Relaxed crystal structures

Gd2UHfN4 (R3m), relaxed in r2SCAN:
{"group": "R3m", "cell": {"a": 3.38, "c": 34.22}, "sites": [["Gd", "3a", 0, 0, 0], ["Gd", "3a", 0, 0, 0.2491], ["U", "3a", 0, 0, 0.4955], ["Hf", "3a", 0, 0, 0.7481], ["N", "3a", 0, 0, 0.1162], ["N", "3a", 0, 0, 0.379], ["N", "3a", 0, 0, 0.6252], ["N", "3a", 0, 0, 0.8709]]}

UMoB4 (Cmmm), no spin, relaxed in r2SCAN:
{"group": "Cmmm", "cell": {"a": 7.297, "b": 9.306, "c": 3.672}, "sites": [["U", "4i", 0, 0.3008, 0], ["Mo", "4g", 0.1835, 0, 0], ["B", "4j", 0, 0.0932, 0.5], ["B", "4h", 0.3801, 0, 0.5], ["B", "8q", 0.2239, 0.1593, 0.5]]}

UTa4N4 (I4/m), relaxed in r2SCAN:
{"group": "I4/m", "cell": {"a": 8.442, "c": 3.172}, "sites": [["U", "2a", 0, 0, 0], ["Ta", "8h", 0.1673, 0.379, 0], ["N", "8h", 0.4025, 0.2883, 0]]}

UW3N6 (P63/mcm), relaxed in r2SCAN:
{"group": "P6_3/mcm", "cell": {"a": 4.998, "c": 11.062}, "sites": [["U", "2b", 0, 0, 0], ["W", "6g", 0.6615, 0, 0.25], ["N", "12k", 0.324, 0, 0.1354]]}

UTa4N5 (P63/mmc), relaxed in r2SCAN:
{"group": "P6_3/mmc", "cell": {"a": 2.983, "c": 29.322}, "sites": [["U", "2a", 0, 0, 0], ["Ta", "4f", "2/3", "1/3", 0.1029], ["Ta", "4f", "2/3", "1/3", 0.201], ["N", "4f", "1/3", "2/3", 0.059], ["N", "4f", "1/3", "2/3", 0.1528], ["N", "2c", "1/3", "2/3", 0.25]]}

U2Ta6N9 (C2/m), relaxed in r2SCAN:
{"group": "C2/m", "cell": {"a": 5.228, "b": 9.07, "c": 8.655, "beta": 101.97}, "sites": [["U", "4g", 0, 0.3342, 0], ["Ta", "4i", 0.7804, 0, 0.3344], ["Ta", "8j", 0.7742, 0.3356, 0.3341], ["N", "4i", 0.3933, 0, 0.1838], ["N", "8j", 0.3915, 0.3333, 0.1839], ["N", "2d", 0, 0.5, 0.5], ["N", "4h", 0, 0.1689, 0.5]]}

UVN3 (Pnma), relaxed in r2SCAN:
{"group": "Pnma", "cell": {"a": 5.505, "b": 7.507, "c": 5.324}, "sites": [["U", "4c", 0.0599, 0.25, 0.9925], ["V", "4b", 0, 0, 0.5], ["N", "4c", 0.4621, 0.25, 0.102], ["N", "8d", 0.3113, 0.0527, 0.686]]}

UTa2B6 (P6/mmm), relaxed in r2SCAN:
{"group": "P6/mmm", "cell": {"a": 3.097, "c": 10.604}, "sites": [["U", "1a", 0, 0, 0], ["Ta", "2e", 0, 0, 0.3474], ["B", "4h", "1/3", "2/3", 0.1884], ["B", "2d", "1/3", "2/3", 0.5]]}

UW2B6 (R-3m), relaxed in r2SCAN:
{"group": "R-3m", "cell": {"a": 3.026, "c": 33.176}, "sites": [["U", "3a", 0, 0, 0], ["W", "6c", 0, 0, 0.1095], ["B", "6c", 0, 0, 0.1762], ["B", "6c", 0, 0, 0.2717], ["B", "6c", 0, 0, 0.3947]]}

UW3B6 (P-6m2), relaxed in r2SCAN:
{"group": "P-6m2", "cell": {"a": 3.085, "c": 12.531}, "sites": [["U", "1a", 0, 0, 0], ["W", "2g", 0, 0, 0.2897], ["W", "1d", "1/3", "2/3", 0.5], ["B", "2h", "1/3", "2/3", 0.16], ["B", "2i", "2/3", "1/3", 0.159], ["B", "2i", "2/3", "1/3", 0.3936]]}

UTc2B6 (R-3m), relaxed in r2SCAN:
{"group": "R-3m", "cell": {"a": 3.014, "c": 32.573}, "sites": [["U", "3a", 0, 0, 0], ["Tc", "6c", 0, 0, 0.1109], ["B", "6c", 0, 0, 0.1773], ["B", "6c", 0, 0, 0.2714], ["B", "6c", 0, 0, 0.3939]]}

UNb4N5 (P63/mmc), relaxed in r2SCAN:
{"group": "P6_3/mmc", "cell": {"a": 2.999, "c": 29.222}, "sites": [["U", "2a", 0, 0, 0], ["Nb", "4f", "2/3", "1/3", 0.1029], ["Nb", "4f", "2/3", "1/3", 0.201], ["N", "4f", "1/3", "2/3", 0.0586], ["N", "4f", "1/3", "2/3", 0.1527], ["N", "2c", "1/3", "2/3", 0.25]]}
